Relaxed structures from a DFT study of an adlayer of RuCp on Ru(10-15)

They can include metastable forms and reference structures, such as a clean host or a free molecule. Learned potentials proposed many of the starting structures, and made any amorphous part.

A slab (C35H35Ru107), relaxed in rev-vdW-DF2 with the first 50 atoms held:
177
Lattice="14.2115 0 0 -6.4626 11.9131 0 0 0 27.5" pbc="T T F"
Ru 7.378 0.919 6
Ru 6.086 3.301 6
Ru 4.793 5.684 6
Ru 3.501 8.067 6
Ru 2.208 10.449 6
Ru 0.273 0.148 6.134
Ru -1.02 2.53 6.134
Ru -2.312 4.913 6.134
Ru -3.605 7.296 6.134
Ru -4.897 9.678 6.134
Ru 4.793 1.058 6.803
Ru 3.501 3.441 6.803
Ru 2.208 5.824 6.803
Ru 0.916 8.206 6.803
Ru -0.377 10.589 6.803
Ru 11.899 0.287 6.937
Ru 10.607 2.67 6.937
Ru 9.314 5.053 6.937
Ru 8.022 7.435 6.937
Ru 6.729 9.818 6.937
Ru 2.208 1.198 7.607
Ru 0.916 3.581 7.607
Ru -0.377 5.963 7.607
Ru -1.669 8.346 7.607
Ru -2.962 10.729 7.607
Ru 9.314 0.427 7.741
Ru 8.022 2.81 7.741
Ru 6.729 5.192 7.741
Ru 5.437 7.575 7.741
Ru 4.144 9.957 7.741
Ru -0.377 1.338 8.41
Ru -1.669 3.72 8.41
Ru -2.962 6.103 8.41
Ru -4.254 8.485 8.41
Ru -5.547 10.868 8.41
Ru 6.729 0.567 8.544
Ru 5.437 2.949 8.544
Ru 4.144 5.332 8.544
Ru 2.852 7.714 8.544
Ru 1.559 10.097 8.544
Ru 11.25 1.477 9.214
Ru 9.957 3.86 9.214
Ru 8.665 6.242 9.214
Ru 7.372 8.625 9.214
Ru 6.08 11.008 9.214
Ru 4.144 0.706 9.348
Ru 2.852 3.089 9.348
Ru 1.559 5.471 9.348
Ru 0.267 7.854 9.348
Ru -1.026 10.237 9.348
Ru 8.669 1.617 10.014
Ru 7.372 4.005 10.021
Ru 6.092 6.385 9.983
Ru 4.8 8.763 10.029
Ru 3.493 11.146 10.032
Ru 1.555 0.839 10.114
Ru 0.28 3.224 10.132
Ru -1.026 5.62 10.133
Ru -2.307 7.99 10.133
Ru -3.605 10.373 10.124
Ru 6.068 1.76 10.793
Ru 4.78 4.152 10.791
Ru 3.486 6.512 10.826
Ru 2.186 8.906 10.806
Ru 0.91 11.288 10.807
Ru 13.174 0.986 10.918
Ru 11.889 3.348 10.93
Ru 10.606 5.721 10.921
Ru 9.288 8.128 10.907
Ru 8.008 10.506 10.93
Ru 3.476 1.865 11.605
Ru 2.172 4.267 11.625
Ru -0.378 9.032 11.637
Ru -1.701 11.395 11.619
Ru 9.277 3.503 11.729
Ru 7.987 5.864 11.744
Ru 0.906 6.648 11.661
Ru 6.696 8.248 11.75
Ru 5.408 10.627 11.738
Ru 10.589 1.108 11.791
Ru 0.899 2.004 12.348
Ru -0.42 4.414 12.331
Ru -2.984 9.188 12.385
Ru -4.283 11.536 12.366
Ru 7.997 1.292 12.48
Ru 6.63 3.654 12.504
Ru 5.449 6.127 12.514
Ru -1.727 6.786 12.471
Ru 4.095 8.371 12.488
Ru 2.834 10.825 12.526
Ru 12.518 2.178 13.106
Ru 11.269 4.531 13.09
Ru 9.927 6.928 13.052
Ru 8.77 9.317 13.104
Ru 7.407 11.703 13.068
Ru 5.429 1.409 13.218
Ru 4.156 3.779 13.281
Ru 2.93 6.193 13.308
Ru 1.559 8.518 13.333
Ru 0.256 10.951 13.27
Ru 9.979 2.323 14.035
Ru 2.866 1.645 14.088
Ru 4.897 11.875 14.058
Ru 0.231 6.303 14.188
Ru -1.001 8.735 14.171
H 8.106 4.654 14.431
H 0.348 3.298 14.579
H 5.517 9.005 14.703
H 7.699 10.526 14.671
Ru 5.138 5.23 14.895
Ru -3.349 8.293 14.888
C 8.686 3.921 14.991
C 6.67 10.914 15.016
H 2.593 11.232 14.968
C 0.348 4.246 15.117
C 1.669 10.665 15.081
H -2.635 11.094 15.15
H 2.543 4.699 15.242
C 5.566 9.991 15.165
H 7.194 2.325 15.344
H 10.603 5.017 15.284
C 10.049 4.077 15.4
C 1.614 9.235 15.392
C 0.423 11.29 15.418
C 3.419 0.113 15.528
C 8.211 2.676 15.481
C 1.517 4.993 15.466
H -1.793 4.534 15.648
H -5.22 11.544 15.618
C 2.026 0.361 15.749
H 6.802 0.424 15.69
C -0.774 4.885 15.722
C 12.837 0.158 15.833
H 2.479 8.72 15.819
C 4.128 1.305 15.895
H 5.204 1.453 15.93
H 8.753 6.511 15.932
H 6.772 7.577 15.851
C -0.446 10.249 15.93
H 13.483 1.018 15.973
C 0.266 9.023 15.963
C 10.419 2.903 16.145
C 4.642 10.572 16.069
C 1.872 1.701 16.19
C 9.274 2.037 16.178
H 4.099 7.663 16.205
H 8.231 9.155 16.172
C 3.164 2.289 16.27
C 1.1 6.101 16.268
C 6.159 6.782 16.259
C 9.433 7.263 16.304
H 0.945 2.205 16.445
C -0.312 6.017 16.433
C 4.742 6.814 16.41
C 9.177 8.663 16.38
H 3.726 10.121 16.431
H -1.343 10.45 16.506
C 5.125 11.847 16.459
H 11.38 2.732 16.624
H 3.384 3.299 16.582
H 9.193 1.075 16.674
H 7.624 5.131 16.675
C 6.603 5.49 16.652
H 1.752 6.85 16.707
H 0.062 8.266 16.707
C -3.451 7.033 16.774
C 4.322 5.543 16.94
H -2.98 6.063 16.895
C -3.862 9.295 16.904
H -0.933 6.688 17.011
C 5.478 4.723 17.078
C -2.89 8.29 17.148
H -3.757 10.35 17.128
H 11.114 0.595 17.176
H 3.314 5.285 17.248
H 5.513 3.71 17.473
H -1.914 8.459 17.593

A slab (C35H35Ru107), relaxed in rev-vdW-DF2 with the first 50 atoms held:
177
Lattice="14.2115 0 0 -6.4626 11.9131 0 0 0 27.5" pbc="T T F"
Ru 7.378 0.919 6
Ru 6.086 3.301 6
Ru 4.793 5.684 6
Ru 3.501 8.067 6
Ru 2.208 10.449 6
Ru 0.273 0.148 6.134
Ru -1.02 2.53 6.134
Ru -2.312 4.913 6.134
Ru -3.605 7.296 6.134
Ru -4.897 9.678 6.134
Ru 4.793 1.058 6.803
Ru 3.501 3.441 6.803
Ru 2.208 5.824 6.803
Ru 0.916 8.206 6.803
Ru -0.377 10.589 6.803
Ru 11.899 0.287 6.937
Ru 10.607 2.67 6.937
Ru 9.314 5.053 6.937
Ru 8.022 7.435 6.937
Ru 6.729 9.818 6.937
Ru 2.208 1.198 7.607
Ru 0.916 3.581 7.607
Ru -0.377 5.963 7.607
Ru -1.669 8.346 7.607
Ru -2.962 10.729 7.607
Ru 9.314 0.427 7.741
Ru 8.022 2.81 7.741
Ru 6.729 5.192 7.741
Ru 5.437 7.575 7.741
Ru 4.144 9.957 7.741
Ru -0.377 1.338 8.41
Ru -1.669 3.72 8.41
Ru -2.962 6.103 8.41
Ru -4.254 8.485 8.41
Ru -5.547 10.868 8.41
Ru 6.729 0.567 8.544
Ru 5.437 2.949 8.544
Ru 4.144 5.332 8.544
Ru 2.852 7.714 8.544
Ru 1.559 10.097 8.544
Ru 11.25 1.477 9.214
Ru 9.957 3.86 9.214
Ru 8.665 6.242 9.214
Ru 7.372 8.625 9.214
Ru 6.08 11.008 9.214
Ru 4.144 0.706 9.348
Ru 2.852 3.089 9.348
Ru 1.559 5.471 9.348
Ru 0.267 7.854 9.348
Ru -1.026 10.237 9.348
Ru 8.669 1.617 10.014
Ru 7.372 4.005 10.021
Ru 6.092 6.385 9.984
Ru 4.8 8.763 10.029
Ru 3.492 11.145 10.032
Ru 1.555 0.839 10.115
Ru 0.28 3.223 10.132
Ru -1.026 5.619 10.133
Ru -2.308 7.99 10.133
Ru -3.605 10.373 10.125
Ru 6.068 1.759 10.793
Ru 4.779 4.152 10.791
Ru 3.486 6.512 10.826
Ru 2.185 8.906 10.806
Ru 0.91 11.287 10.807
Ru 13.175 0.985 10.918
Ru 11.889 3.347 10.931
Ru 10.606 5.72 10.921
Ru 9.287 8.127 10.908
Ru 8.008 10.506 10.93
Ru 3.475 1.865 11.606
Ru 2.171 4.267 11.625
Ru -0.378 9.032 11.637
Ru -1.702 11.395 11.619
Ru 9.276 3.502 11.729
Ru 7.987 5.864 11.744
Ru 0.906 6.647 11.661
Ru 6.696 8.248 11.749
Ru 5.408 10.627 11.737
Ru 10.589 1.107 11.791
Ru 0.899 2.004 12.348
Ru -0.421 4.414 12.331
Ru -2.984 9.188 12.385
Ru -4.283 11.535 12.366
Ru 7.996 1.291 12.48
Ru 6.629 3.653 12.504
Ru 5.449 6.127 12.515
Ru -1.727 6.785 12.469
Ru 4.094 8.372 12.488
Ru 2.834 10.824 12.525
Ru 12.517 2.177 13.106
Ru 11.268 4.53 13.091
Ru 9.928 6.928 13.053
Ru 8.77 9.318 13.103
Ru 7.407 11.703 13.068
Ru 5.429 1.408 13.217
Ru 4.156 3.777 13.281
Ru 2.93 6.194 13.307
Ru 1.557 8.517 13.334
Ru 0.256 10.95 13.272
Ru 9.979 2.319 14.036
Ru 2.865 1.645 14.09
Ru 4.896 11.87 14.057
Ru 0.229 6.304 14.188
Ru -1.003 8.735 14.17
H 8.112 4.653 14.432
H 0.359 3.299 14.572
H 5.529 8.995 14.686
H 7.702 10.529 14.673
Ru 5.136 5.222 14.897
Ru -3.353 8.293 14.889
C 8.69 3.918 14.993
C 6.669 10.909 15.015
H 2.582 11.231 14.976
C 0.354 4.247 15.112
C 1.657 10.665 15.086
H 2.546 4.709 15.242
C 5.57 9.979 15.153
H -2.631 11.1 15.157
H 7.193 2.325 15.341
H 10.608 5.009 15.289
C 10.052 4.07 15.403
C 1.603 9.234 15.394
C 0.411 11.289 15.423
C 3.417 0.117 15.533
C 8.211 2.674 15.48
C 1.518 4.998 15.465
H -1.79 4.521 15.642
H -5.218 11.535 15.61
C 2.021 0.358 15.745
H 6.786 0.422 15.695
C -0.772 4.878 15.717
C 12.826 0.146 15.838
H 2.467 8.717 15.819
C 4.118 1.312 15.906
H 5.192 1.466 15.946
H 8.746 6.512 15.933
H 6.773 7.569 15.854
C -0.457 10.246 15.936
H 13.467 1.009 15.987
C 0.256 9.021 15.967
C 10.419 2.893 16.147
C 4.638 10.55 16.055
C 1.858 1.696 16.186
C 9.271 2.031 16.178
H 4.099 7.659 16.206
H 8.229 9.157 16.174
C 3.146 2.291 16.274
C 1.095 6.103 16.269
C 6.158 6.774 16.26
C 9.428 7.263 16.305
H 0.927 2.195 16.435
C -0.317 6.011 16.432
C 4.742 6.809 16.412
C 9.173 8.664 16.382
H 3.722 10.091 16.409
H -1.354 10.444 16.511
C 5.112 11.824 16.456
H 11.378 2.718 16.627
H 3.358 3.302 16.59
H 9.186 1.069 16.672
H 7.621 5.12 16.675
C 6.6 5.481 16.653
H 1.743 6.853 16.711
H 0.052 8.262 16.709
C -3.456 7.031 16.773
C 4.32 5.538 16.941
H -2.987 6.061 16.893
C -3.865 9.293 16.907
H -0.942 6.678 17.009
C 5.474 4.715 17.078
C -2.894 8.287 17.149
H -3.758 10.348 17.132
H 11.094 0.564 17.175
H 3.312 5.283 17.25
H 5.507 3.702 17.473
H -1.918 8.454 17.594

A slab (C35H35Ru107), relaxed in rev-vdW-DF2 with the first 50 atoms held:
177
Lattice="14.2115 0 0 -6.4626 11.9131 0 0 0 27.5" pbc="T T F"
Ru 7.378 0.919 6
Ru 6.086 3.301 6
Ru 4.793 5.684 6
Ru 3.501 8.067 6
Ru 2.208 10.449 6
Ru 0.273 0.148 6.134
Ru -1.02 2.53 6.134
Ru -2.312 4.913 6.134
Ru -3.605 7.296 6.134
Ru -4.897 9.678 6.134
Ru 4.793 1.058 6.803
Ru 3.501 3.441 6.803
Ru 2.208 5.824 6.803
Ru 0.916 8.206 6.803
Ru -0.377 10.589 6.803
Ru 11.899 0.287 6.937
Ru 10.607 2.67 6.937
Ru 9.314 5.053 6.937
Ru 8.022 7.435 6.937
Ru 6.729 9.818 6.937
Ru 2.208 1.198 7.607
Ru 0.916 3.581 7.607
Ru -0.377 5.963 7.607
Ru -1.669 8.346 7.607
Ru -2.962 10.729 7.607
Ru 9.314 0.427 7.741
Ru 8.022 2.81 7.741
Ru 6.729 5.192 7.741
Ru 5.437 7.575 7.741
Ru 4.144 9.957 7.741
Ru -0.377 1.338 8.41
Ru -1.669 3.72 8.41
Ru -2.962 6.103 8.41
Ru -4.254 8.485 8.41
Ru -5.547 10.868 8.41
Ru 6.729 0.567 8.544
Ru 5.437 2.949 8.544
Ru 4.144 5.332 8.544
Ru 2.852 7.714 8.544
Ru 1.559 10.097 8.544
Ru 11.25 1.477 9.214
Ru 9.957 3.86 9.214
Ru 8.665 6.242 9.214
Ru 7.372 8.625 9.214
Ru 6.08 11.008 9.214
Ru 4.144 0.706 9.348
Ru 2.852 3.089 9.348
Ru 1.559 5.471 9.348
Ru 0.267 7.854 9.348
Ru -1.026 10.237 9.348
Ru 8.668 1.615 10.011
Ru 7.373 4.002 10.024
Ru 6.091 6.381 9.982
Ru 4.801 8.759 10.024
Ru 3.497 11.143 10.024
Ru 1.557 0.84 10.111
Ru 0.279 3.23 10.134
Ru -1.027 5.62 10.137
Ru -2.307 7.991 10.135
Ru -3.606 10.375 10.127
Ru 6.07 1.758 10.792
Ru 4.783 4.153 10.796
Ru 3.487 6.508 10.83
Ru 2.182 8.902 10.81
Ru 0.908 11.289 10.804
Ru 13.172 0.985 10.91
Ru 11.89 3.349 10.936
Ru 10.606 5.719 10.922
Ru 9.286 8.133 10.905
Ru 8.004 10.514 10.939
Ru 3.477 1.867 11.599
Ru 2.173 4.27 11.628
Ru -0.375 9.035 11.643
Ru -1.706 11.397 11.615
Ru 9.28 3.494 11.732
Ru 7.986 5.862 11.744
Ru 0.906 6.65 11.662
Ru 6.696 8.24 11.747
Ru 5.424 10.626 11.725
Ru 10.591 1.097 11.784
Ru 0.897 2.001 12.336
Ru -0.421 4.422 12.335
Ru -2.992 9.193 12.384
Ru -4.29 11.548 12.361
Ru 8 1.288 12.484
Ru 6.635 3.649 12.514
Ru 5.454 6.129 12.528
Ru -1.727 6.787 12.473
Ru 4.092 8.372 12.483
Ru 2.834 10.816 12.498
Ru 9.921 6.928 13.044
Ru 12.525 2.144 13.106
Ru 11.259 4.527 13.098
Ru 8.756 9.316 13.099
Ru 7.393 11.749 13.07
Ru 5.434 1.401 13.212
Ru 4.15 3.777 13.29
Ru 2.931 6.199 13.315
Ru 1.57 8.541 13.349
Ru 0.277 10.941 13.274
Ru 10.005 2.287 14.042
Ru 2.867 1.691 14.085
Ru 4.903 11.815 14.058
Ru 0.236 6.333 14.188
Ru -1.003 8.752 14.17
H 6.681 9.286 14.448
H 7.999 4.483 14.457
H 0.375 3.326 14.569
Ru 5.16 5.236 14.896
Ru -3.363 8.321 14.875
C 8.677 3.827 15.004
C 6.12 10.036 15.014
H 2.35 11.478 15.02
C 0.364 4.275 15.105
H 10.518 5.102 15.104
H 4.138 9.056 15.095
C 1.487 10.829 15.137
H 2.554 4.75 15.24
H -4.854 11.158 15.189
H -2.275 11.34 15.172
C 10.056 4.113 15.288
C 1.566 9.376 15.404
C 4.757 9.904 15.375
C 2.127 0.136 15.527
C 3.551 0.223 15.53
C 1.523 5.034 15.46
C 0.184 11.313 15.468
C 6.602 11.28 15.531
H 7.631 11.623 15.544
H 7.357 2.133 15.579
C 8.34 2.589 15.615
H -1.789 4.583 15.594
H 6.405 0.434 15.705
C -0.766 4.913 15.697
H 8.636 6.616 15.797
H 2.448 8.962 15.9
C 1.6 1.379 15.979
C 0.247 9.037 15.977
C -0.579 10.185 15.973
C 3.91 1.51 16.053
H 0.553 1.655 16.069
C 10.561 3.027 16.092
H 6.577 7.645 16.093
H 8.237 9.273 16.103
H 4.91 1.897 16.218
C 9.343 7.319 16.219
C 4.398 11.039 16.162
C 5.529 11.901 16.244
C 9.497 2.094 16.28
C 2.701 2.224 16.306
C 1.097 6.133 16.27
C 9.151 8.73 16.323
C -0.317 6.041 16.422
C 6.041 6.755 16.4
H 3.909 7.45 16.437
H 11.559 2.954 16.513
C 4.627 6.645 16.55
H -1.468 10.289 16.583
H 2.62 3.223 16.711
H 7.649 5.211 16.669
C 6.599 5.477 16.674
H 1.747 6.878 16.718
C -3.565 7.015 16.72
H 0.119 8.254 16.708
H 3.451 11.167 16.673
H 12.067 0.905 16.819
H -3.135 6.025 16.827
H 9.541 1.189 16.874
C -3.875 9.292 16.896
C 5.546 4.58 17.034
C 4.325 5.306 16.975
H -0.954 6.706 16.989
C -2.96 8.236 17.141
H -3.725 10.338 17.142
H 3.345 4.949 17.27
H 5.674 3.551 17.359
H -1.989 8.347 17.614

A slab (C35H35Ru107), relaxed in rev-vdW-DF2 with the first 50 atoms held:
177
Lattice="14.2115 0 0 -6.4626 11.9131 0 0 0 27.5" pbc="T T F"
Ru 7.378 0.919 6
Ru 6.086 3.301 6
Ru 4.793 5.684 6
Ru 3.501 8.067 6
Ru 2.208 10.449 6
Ru 0.273 0.148 6.134
Ru -1.02 2.53 6.134
Ru -2.312 4.913 6.134
Ru -3.605 7.296 6.134
Ru -4.897 9.678 6.134
Ru 4.793 1.058 6.803
Ru 3.501 3.441 6.803
Ru 2.208 5.824 6.803
Ru 0.916 8.206 6.803
Ru -0.377 10.589 6.803
Ru 11.899 0.287 6.937
Ru 10.607 2.67 6.937
Ru 9.314 5.053 6.937
Ru 8.022 7.435 6.937
Ru 6.729 9.818 6.937
Ru 2.208 1.198 7.607
Ru 0.916 3.581 7.607
Ru -0.377 5.963 7.607
Ru -1.669 8.346 7.607
Ru -2.962 10.729 7.607
Ru 9.314 0.427 7.741
Ru 8.022 2.81 7.741
Ru 6.729 5.192 7.741
Ru 5.437 7.575 7.741
Ru 4.144 9.957 7.741
Ru -0.377 1.338 8.41
Ru -1.669 3.72 8.41
Ru -2.962 6.103 8.41
Ru -4.254 8.485 8.41
Ru -5.547 10.868 8.41
Ru 6.729 0.567 8.544
Ru 5.437 2.949 8.544
Ru 4.144 5.332 8.544
Ru 2.852 7.714 8.544
Ru 1.559 10.097 8.544
Ru 11.25 1.477 9.214
Ru 9.957 3.86 9.214
Ru 8.665 6.242 9.214
Ru 7.372 8.625 9.214
Ru 6.08 11.008 9.214
Ru 4.144 0.706 9.348
Ru 2.852 3.089 9.348
Ru 1.559 5.471 9.348
Ru 0.267 7.854 9.348
Ru -1.026 10.237 9.348
Ru 8.668 1.615 10.011
Ru 7.373 4.003 10.023
Ru 6.09 6.382 9.983
Ru 4.801 8.76 10.025
Ru 3.497 11.143 10.024
Ru 1.557 0.84 10.112
Ru 0.279 3.23 10.133
Ru -1.028 5.62 10.136
Ru -2.308 7.992 10.134
Ru -3.607 10.375 10.127
Ru 6.069 1.758 10.791
Ru 4.782 4.153 10.796
Ru 3.487 6.509 10.83
Ru 2.181 8.902 10.81
Ru 0.908 11.289 10.804
Ru 13.171 0.986 10.909
Ru 11.89 3.349 10.936
Ru 10.605 5.719 10.922
Ru 9.286 8.133 10.905
Ru 8.003 10.515 10.939
Ru 3.476 1.869 11.6
Ru 2.174 4.27 11.629
Ru -0.375 9.035 11.642
Ru -1.708 11.398 11.614
Ru 9.279 3.495 11.731
Ru 7.985 5.862 11.743
Ru 0.904 6.65 11.661
Ru 6.695 8.239 11.749
Ru 5.422 10.628 11.727
Ru 10.59 1.097 11.786
Ru 0.895 2.002 12.336
Ru -0.421 4.422 12.334
Ru -2.994 9.193 12.385
Ru -4.291 11.547 12.362
Ru 7.999 1.288 12.483
Ru 6.635 3.649 12.509
Ru 5.452 6.127 12.528
Ru -1.728 6.787 12.469
Ru 4.09 8.373 12.483
Ru 2.834 10.815 12.497
Ru 9.919 6.928 13.045
Ru 12.523 2.144 13.107
Ru 11.258 4.528 13.097
Ru 8.752 9.317 13.099
Ru 7.39 11.749 13.069
Ru 5.432 1.402 13.212
Ru 4.157 3.777 13.293
Ru 2.929 6.205 13.314
Ru 0.275 10.941 13.273
Ru 1.569 8.542 13.351
Ru 10.001 2.293 14.042
Ru 2.862 1.692 14.085
Ru 4.901 11.82 14.065
Ru 0.23 6.334 14.188
Ru -1.008 8.754 14.168
H 7.99 4.492 14.448
H 6.69 9.318 14.464
H 0.366 3.33 14.568
Ru 5.124 5.23 14.913
Ru -3.371 8.332 14.876
C 8.664 3.833 14.997
C 6.114 10.057 15.03
H 2.328 11.489 15.02
C 0.352 4.277 15.107
H 10.506 5.103 15.11
H 4.138 9.058 15.079
C 1.468 10.837 15.137
H -4.896 11.183 15.195
H -2.313 11.322 15.17
C 10.04 4.117 15.293
H 2.54 4.755 15.252
C 1.551 9.384 15.405
C 4.747 9.909 15.372
C 2.102 0.152 15.532
C 3.527 0.216 15.53
C 1.509 5.037 15.469
C 0.163 11.317 15.468
H 7.337 2.138 15.558
C 8.321 2.593 15.602
H -1.804 4.582 15.582
C 6.577 11.301 15.565
H 7.6 11.658 15.591
H 6.381 0.437 15.703
C -0.783 4.915 15.691
H 8.624 6.616 15.78
H 2.435 8.972 15.901
C 1.597 1.404 15.984
C 0.233 9.043 15.981
C -0.596 10.188 15.975
C 3.908 1.497 16.051
H 0.554 1.694 16.079
C 10.538 3.029 16.098
H 6.566 7.644 16.072
H 8.214 9.27 16.087
H 4.914 1.869 16.216
C 9.327 7.32 16.205
C 4.367 11.035 16.161
C 9.471 2.097 16.276
C 2.712 2.231 16.307
C 1.076 6.137 16.274
C 9.128 8.73 16.311
C 5.489 11.906 16.266
C -0.339 6.045 16.417
C 6.025 6.762 16.393
H 3.899 7.474 16.441
H 11.533 2.956 16.528
C 4.613 6.665 16.555
H -1.486 10.29 16.584
H 2.653 3.232 16.709
H 7.624 5.207 16.661
C 6.577 5.482 16.673
H 1.723 6.883 16.724
C -3.583 7.021 16.716
H 0.105 8.258 16.711
H 3.413 11.153 16.66
H 12.01 0.908 16.847
H -3.15 6.032 16.824
H 9.51 1.19 16.867
C -3.903 9.296 16.892
C 5.518 4.595 17.047
C 4.303 5.332 16.991
H -0.98 6.713 16.975
C -2.985 8.243 17.142
H -3.758 10.342 17.141
H 3.322 4.985 17.295
H 5.639 3.567 17.378
H -2.017 8.357 17.622

A slab (C40H40Ru108), relaxed in rev-vdW-DF2 with the first 50 atoms held:
188
Lattice="14.2115 0 0 -6.4626 11.9131 0 0 0 27.5" pbc="T T F"
Ru 7.378 0.919 6
Ru 6.086 3.301 6
Ru 4.793 5.684 6
Ru 3.501 8.067 6
Ru 2.208 10.449 6
Ru 0.273 0.148 6.134
Ru -1.02 2.53 6.134
Ru -2.312 4.913 6.134
Ru -3.605 7.296 6.134
Ru -4.897 9.678 6.134
Ru 4.793 1.058 6.803
Ru 3.501 3.441 6.803
Ru 2.208 5.824 6.803
Ru 0.916 8.206 6.803
Ru -0.377 10.589 6.803
Ru 11.899 0.287 6.937
Ru 10.607 2.67 6.937
Ru 9.314 5.053 6.937
Ru 8.022 7.435 6.937
Ru 6.729 9.818 6.937
Ru 2.208 1.198 7.607
Ru 0.916 3.581 7.607
Ru -0.377 5.963 7.607
Ru -1.669 8.346 7.607
Ru -2.962 10.729 7.607
Ru 9.314 0.427 7.741
Ru 8.022 2.81 7.741
Ru 6.729 5.192 7.741
Ru 5.437 7.575 7.741
Ru 4.144 9.957 7.741
Ru -0.377 1.338 8.41
Ru -1.669 3.72 8.41
Ru -2.962 6.103 8.41
Ru -4.254 8.485 8.41
Ru -5.547 10.868 8.41
Ru 6.729 0.567 8.544
Ru 5.437 2.949 8.544
Ru 4.144 5.332 8.544
Ru 2.852 7.714 8.544
Ru 1.559 10.097 8.544
Ru 11.25 1.477 9.214
Ru 9.957 3.86 9.214
Ru 8.665 6.242 9.214
Ru 7.372 8.625 9.214
Ru 6.08 11.008 9.214
Ru 4.144 0.706 9.348
Ru 2.852 3.089 9.348
Ru 1.559 5.471 9.348
Ru 0.267 7.854 9.348
Ru -1.026 10.237 9.348
Ru 8.667 1.624 10.042
Ru 7.385 4.005 10.006
Ru 6.082 6.372 10.021
Ru 4.786 8.765 9.999
Ru 3.494 11.155 10.026
Ru 1.563 0.852 10.121
Ru 0.269 3.224 10.113
Ru -1.025 5.61 10.125
Ru -2.324 7.99 10.131
Ru -3.616 10.37 10.129
Ru 6.071 1.749 10.833
Ru 4.781 4.123 10.825
Ru 3.482 6.524 10.794
Ru 2.204 8.901 10.803
Ru 0.897 11.294 10.813
Ru 13.18 0.99 10.923
Ru 11.872 3.364 10.931
Ru 9.286 8.122 10.937
Ru 8.01 10.515 10.929
Ru 10.572 5.758 10.981
Ru 3.473 1.883 11.639
Ru 2.182 4.282 11.613
Ru 0.87 6.643 11.618
Ru -0.401 9.043 11.602
Ru -1.716 11.415 11.628
Ru 6.708 8.27 11.722
Ru 5.386 10.666 11.731
Ru 10.599 1.083 11.755
Ru 9.286 3.526 11.774
Ru 7.988 5.86 11.793
Ru 0.924 2.034 12.34
Ru -0.43 4.408 12.342
Ru -1.633 6.81 12.343
Ru -4.3 11.57 12.325
Ru -3.005 9.143 12.41
Ru 8.002 1.258 12.536
Ru 6.704 3.64 12.535
Ru 5.365 6.02 12.512
Ru 4.163 8.425 12.489
Ru 2.833 10.764 12.486
Ru 12.559 2.213 13.077
Ru 8.604 9.292 13.108
Ru 7.331 11.707 13.106
Ru 11.311 4.574 13.16
Ru 2.856 6.162 13.219
Ru 9.872 7.031 13.249
Ru 1.552 8.498 13.264
Ru 0.197 10.921 13.332
Ru 5.55 1.326 13.356
Ru 4.147 3.925 13.351
Ru 6.095 9.642 13.932
Ru 10.138 2.287 13.978
Ru 1.585 3.884 14.066
Ru 7.272 7.209 14.051
Ru -1.042 8.667 14.085
Ru -2.359 11.015 14.168
H 1.377 0.405 14.653
Ru -2.524 6.637 14.752
H 2.968 10.779 14.831
H 4.548 11.63 14.754
H 13.391 0.585 14.866
Ru 5.53 2.985 15.013
H 8.707 4.498 15.027
C 2.092 10.146 14.98
H -0.186 5.897 15.091
C -4.236 11.835 15.134
H 7.55 2.027 15.267
H 4.68 6.2 15.282
C 2.193 8.743 15.312
H -4.842 9.668 15.334
H -1.102 3.368 15.353
C 9.157 3.605 15.429
H 6.847 4.625 15.358
C 0.799 10.661 15.403
C 5.248 11.156 15.443
C 6.654 11.506 15.373
H 3.537 1.676 15.482
C 8.571 2.308 15.528
C 0.391 5.046 15.451
C 5.686 6.531 15.529
H 3.133 8.22 15.489
C -4.116 10.464 15.522
C 3.365 0.614 15.63
C -0.09 3.699 15.576
C 6.829 5.688 15.619
C 0.907 8.348 15.815
C 10.516 3.504 15.862
C 1.739 5.073 15.945
C 6.085 7.844 15.921
C 0.049 9.486 15.9
H 0.704 11.647 15.863
C 9.575 1.405 15.983
H 11.21 4.334 15.992
C 0.97 2.894 16.069
H 2.372 5.95 16.067
C 7.935 6.456 16.07
H 5.417 8.681 16.114
H 9.427 0.356 16.203
C 10.783 2.139 16.179
C 7.483 7.797 16.24
H 0.921 1.83 16.279
C 2.097 3.736 16.291
H 8.932 6.097 16.288
H 0.697 7.396 16.291
C -2.921 10.322 16.28
C -2.276 11.593 16.339
H 11.72 1.73 16.554
H 8.056 8.638 16.616
H 3.051 3.427 16.687
H -0.683 9.574 16.697
C 7.207 11.238 16.674
H -1.421 7.721 16.801
H -2.603 9.41 16.766
C 4.979 10.715 16.768
H -1.356 11.824 16.868
C -2.115 6.892 16.957
H -5.974 11.396 16.984
H -4.101 7.965 17.111
H 4.016 10.375 17.15
C 5.231 2.789 17.244
H 4.357 2.137 17.307
C -3.485 7.113 17.381
C 6.18 10.76 17.501
H 6.87 1.256 17.567
H 4.321 4.836 17.649
C 6.522 2.281 17.687
C 5.17 4.161 17.742
H -0.66 5.304 17.662
C -1.667 5.71 17.679
C 10.359 6.081 18.236
C 7.211 3.301 18.319
C 6.369 4.46 18.359
C -2.723 5.225 18.428
H 6.302 10.447 18.537
H 8.227 3.241 18.71
H 9.378 5.943 18.69
H 6.642 5.425 18.787
H 11.509 4.338 19.061
